Relaxed crystal structures

RaAgSb (P63/mmc), relaxed in r2SCAN+rVV10:
{"group": "P6_3/mmc", "cell": {"a": 4.891, "c": 9.593}, "sites": [["Ra", "2a", 0, 0, 0], ["Ag", "2c", "1/3", "2/3", 0.25], ["Sb", "2d", "1/3", "2/3", 0.75]]}

BaAgSb (P-62m), relaxed in r2SCAN+rVV10:
{"group": "P-62m", "cell": {"a": 7.92, "c": 4.955}, "sites": [["Ba", "3f", 0.4249, 0, 0], ["Ag", "3g", 0.7625, 0, 0.5], ["Sb", "1a", 0, 0, 0], ["Sb", "2d", "1/3", "2/3", 0.5]]}

BaAgSb (P-6m2), relaxed in r2SCAN+rVV10:
{"group": "P-6m2", "cell": {"a": 4.793, "c": 4.74}, "sites": [["Ba", "1a", 0, 0, 0], ["Ag", "1d", "1/3", "2/3", 0.5], ["Sb", "1f", "2/3", "1/3", 0.5]]}

BaAgSb (I41md), relaxed in r2SCAN+rVV10:
{"group": "I4_1md", "cell": {"a": 4.76, "c": 16.671}, "sites": [["Ba", "4a", 0, 0, 0], ["Ag", "4a", 0, 0, 0.5837], ["Sb", "4a", 0, 0, 0.4172]]}
